Relaxed surfaces of Ir2WO6 (P2/c)

Miller indices refer to the conventional cell with roughly a = 4.7 Å, b = 9.2 Å, c = 9.4 Å, beta = 90.3°. A slab's termination, or an adsorbate's site, needn't be the most stable one. Unless it was free, the lattice is the bulk crystal's, which may come from another functional.

A (11-1) slab (24 Ir, 72 O and 12 W atoms), relaxed in r2SCAN with the first 42 atoms held:
108
Lattice="10.42 0 0 2.0957 9.96 0 0 0 26.4654" pbc="T T F"
Ir 5.292 5.734 11.137
O 8.738 5.614 11.159
O 3.984 4.234 11.459
O 1.638 5.78 11.518
Ir 8.368 7.56 11.523
O 0.261 0.8 11.59
O 4.623 9.198 11.69
W 11.497 9.35 11.846
O 7.951 9.503 12.002
O 10.218 7.941 12.101
Ir 2.11 1.18 12.169
O 8.84 2.961 12.174
O 6.494 4.507 12.233
O 1.74 3.127 12.533
Ir 5.186 3.007 12.555
O 3.96 1.374 12.834
W 8.368 4.686 12.849
O 4.678 6.409 12.881
O 2.294 8.244 12.865
O 7.998 6.574 13.24
Ir 11.444 6.669 13.163
O 10.242 5.038 13.386
O 8.785 0.245 13.523
Ir 4.206 8.327 13.467
O 6.456 1.758 13.56
W 5.239 0.265 13.74
O 6.118 8.731 13.921
O 1.694 0.284 13.957
Ir 8.368 2.162 14.014
O 2.332 5.451 14.095
O 4.576 3.915 14.24
Ir 1.13 3.82 14.318
O 10.28 2.245 14.616
O 7.896 4.08 14.599
W 4.206 5.803 14.632
O 8.614 9.115 14.647
O 10.834 7.362 14.948
Ir 7.388 7.482 14.926
O 6.08 5.982 15.248
O 3.734 7.528 15.307
Ir 10.464 9.309 15.312
O 2.356 2.548 15.379
O 8.447 7.079 6.972
O 6.927 3.961 7.472
O 10.673 8.949 7.73
O 2.526 7.549 8.028
Ir 7.074 5.884 8.154
W 9.53 7.686 8.246
O 4.482 2.693 8.413
O 6.778 1.254 8.454
Ir 2.135 9.402 8.495
O 6.168 7.552 8.598
W 6.243 2.962 8.827
Ir 3.189 1.311 8.877
O 10.11 1.261 8.872
O 10.591 6.35 8.927
O 2.58 4.644 9.076
O 4.07 9.598 9.082
O 5.896 4.914 9.43
Ir 9.147 4.93 9.378
O 8.175 3.251 9.601
Ir 2.076 6.557 9.637
O 4.372 0.007 9.667
O 8.733 8.465 9.717
W 5.23 8.291 9.972
O 10.663 3.706 10.23
O 3.917 6.941 10.2
O 12.021 8.452 10.155
Ir 6.236 0.451 10.252
O 2.444 2.175 10.428
Ir 9.468 2.05 10.485
O 8.167 0.509 10.85
O 5.828 2.341 10.752
W 2.094 4.11 10.772
O 6.492 7.395 11.104
O 4.693 1.036 15.494
W 1.069 1.119 15.733
O 7.908 1.269 15.758
O 12.309 9.669 15.877
Ir 4.19 2.927 16.006
O 10.931 4.719 15.989
O 8.559 6.29 16.071
O 3.868 4.876 16.335
Ir 7.238 4.778 16.409
O 6.564 8.278 16.532
O 4.452 9.926 16.566
O 6.026 3.196 16.727
W 10.369 6.451 16.754
Ir 3.144 8.375 16.933
O 10.207 8.313 17.091
O 0.475 1.979 17.233
Ir 4.167 0.253 17.342
W 7.277 1.854 17.409
O 8.42 3.437 17.429
O 1.872 6.884 17.375
O 3.669 2.08 17.665
Ir 10.452 3.812 17.746
O 4.298 7.074 17.914
Ir 3.02 5.414 17.985
O 6.519 5.695 18.133
W 6.341 7.535 18.171
Ir 9.199 9.494 18.342
O 5.778 1.017 18.439
O 1.791 4.131 18.422
O 9.967 5.74 18.363
O 8.072 7.891 18.634
O 8.36 1.11 18.672
O 5.65 9.071 19.004

A (032) slab (40 Ir, 120 O and 20 W atoms), relaxed in r2SCAN:
180
Lattice="4.6694 0 0 -0.0213 33.2793 0 0 0 26.6261" pbc="T T F"
O 3.357 2.681 7.358
O 3.644 10.981 7.378
O 3.352 19.29 7.386
O 3.64 27.641 7.39
O 3.885 5.545 7.588
O 3.121 13.859 7.605
O 3.863 22.181 7.589
O 3.116 30.499 7.601
O 3.473 8.205 7.722
O 3.507 16.52 7.744
O 3.471 24.853 7.719
O 3.526 33.167 7.696
Ir 2.497 4.17 8.138
Ir 4.505 12.478 8.145
Ir 2.486 20.796 8.141
Ir 4.501 29.131 8.168
Ir 4.519 1.542 8.264
Ir 2.493 9.847 8.304
Ir 4.493 18.156 8.328
Ir 2.488 26.495 8.306
W 4.568 6.961 8.5
W 2.424 15.266 8.524
W 4.558 23.598 8.492
W 2.433 31.932 8.485
O 1.252 0.171 8.945
O 1.035 3.071 8.945
O 1.445 5.753 9.017
O 1.098 8.469 8.99
O 1.301 11.379 8.961
O 0.884 14.059 9.01
O 1.214 16.763 9.029
O 1.022 19.694 8.957
O 1.431 22.384 9.006
O 1.097 25.102 8.989
O 1.291 28.024 8.972
O 0.889 30.72 9.052
O 3.257 4.096 9.997
O 3.747 12.4 9.997
O 3.243 20.72 9.993
O 3.737 29.06 10.033
O 3.749 6.756 10.135
O 3.738 23.389 10.125
O 3.261 31.74 10.121
O 3.764 1.292 10.191
O 3.254 9.593 10.229
O 3.241 15.053 10.157
O 3.724 17.891 10.244
O 3.256 26.233 10.225
W 0.034 2.889 10.618
W 2.303 11.201 10.633
W 0.019 19.505 10.623
W 2.296 27.828 10.636
Ir 2.305 0.14 10.717
Ir 0.048 8.438 10.763
Ir 2.264 16.731 10.802
Ir 2.281 22.285 10.842
Ir 0.041 25.066 10.759
Ir 2.293 5.655 10.853
Ir 0.039 13.957 10.855
Ir 0.03 30.633 10.877
O 1.45 1.795 11.435
O 0.851 4.432 11.505
O 0.889 10.114 11.459
O 1.494 12.758 11.51
O 1.433 18.426 11.46
O 0.844 21.066 11.494
O 0.883 26.736 11.463
O 1.451 29.375 11.519
O 1.453 7.336 11.617
O 1.446 23.964 11.614
O 0.893 32.343 11.565
O 0.85 15.602 11.672
O 3.827 2.952 12.428
O 3.175 11.305 12.438
O 3.833 19.622 12.424
O 3.152 27.899 12.446
O 3.23 0.151 12.509
O 3.772 8.497 12.556
O 3.235 16.829 12.59
O 3.767 25.121 12.552
O 3.229 5.762 12.715
O 3.822 14.118 12.708
O 3.209 22.401 12.707
O 3.717 30.673 12.726
W 4.646 32.271 13.226
Ir 2.348 1.846 13.272
Ir 0.024 4.542 13.344
W 2.335 7.373 13.313
Ir 4.645 10.204 13.282
Ir 2.371 18.546 13.272
Ir 0.019 21.205 13.336
W 2.324 24.013 13.313
Ir 4.63 26.821 13.29
Ir 2.322 12.9 13.354
W 0.002 15.754 13.4
Ir 2.278 29.479 13.354
O 0.848 0.628 13.918
O 1.44 8.984 13.911
O 0.931 17.353 13.901
O 1.439 25.624 13.92
O 1.413 31.196 14.036
O 0.897 6.249 14.07
O 1.44 14.595 14.117
O 0.881 22.905 14.074
O 1.494 3.441 14.188
O 0.842 11.794 14.198
O 1.496 20.126 14.18
O 0.815 28.403 14.202
O 3.216 7.41 15.009
O 3.203 24.061 15.012
O 3.798 32.424 14.954
O 3.176 1.988 15.116
O 3.818 10.314 15.122
O 3.755 15.683 15.062
O 3.197 18.651 15.107
O 3.804 26.96 15.132
O 3.78 4.632 15.167
O 3.22 12.951 15.191
O 3.765 21.289 15.164
O 3.215 29.599 15.166
Ir 4.618 17.392 15.749
Ir 4.63 0.789 15.771
Ir 2.376 9.091 15.773
Ir 2.367 25.741 15.784
Ir 2.384 31.295 15.825
Ir 4.622 6.308 15.863
Ir 2.364 14.606 15.909
Ir 4.607 22.96 15.868
W 2.367 3.545 15.994
W 4.635 11.857 16.008
W 2.352 20.197 15.99
W 4.629 28.52 16.003
O 1.415 5.153 16.397
O 0.906 13.454 16.435
O 1.392 21.793 16.401
O 0.924 30.134 16.382
O 0.921 7.99 16.491
O 1.388 16.285 16.506
O 0.911 24.637 16.501
O 1.407 32.973 16.469
O 0.923 2.346 16.629
O 1.413 10.65 16.629
O 0.911 18.966 16.593
O 1.405 27.306 16.633
O 3.785 0.687 17.616
O 3.571 6.278 17.636
O 3.224 8.993 17.609
O 3.759 17.305 17.575
O 3.551 22.924 17.637
O 3.217 25.642 17.621
O 3.434 31.262 17.597
O 3.369 3.367 17.665
O 3.634 11.675 17.681
O 3.418 14.576 17.682
O 3.357 20.001 17.654
O 3.626 28.331 17.669
W 0.102 7.785 18.126
W 2.215 16.094 18.141
W 0.09 24.427 18.134
W 2.224 32.76 18.102
Ir 2.177 4.899 18.323
Ir 2.16 21.53 18.32
Ir 0.155 29.869 18.298
Ir 0.15 13.204 18.362
Ir 0.164 2.268 18.481
Ir 2.172 10.576 18.489
Ir 0.147 18.895 18.458
Ir 2.162 27.23 18.485
O 1.196 6.541 18.904
O 1.122 14.859 18.931
O 1.177 23.172 18.907
O 1.141 31.505 18.882
O 1.548 0.887 19.021
O 0.784 9.201 19.038
O 1.532 17.527 19.025
O 0.785 25.844 19.037
O 1.025 3.765 19.248
O 1.008 20.385 19.236
O 1.296 28.735 19.24
O 1.313 12.065 19.268
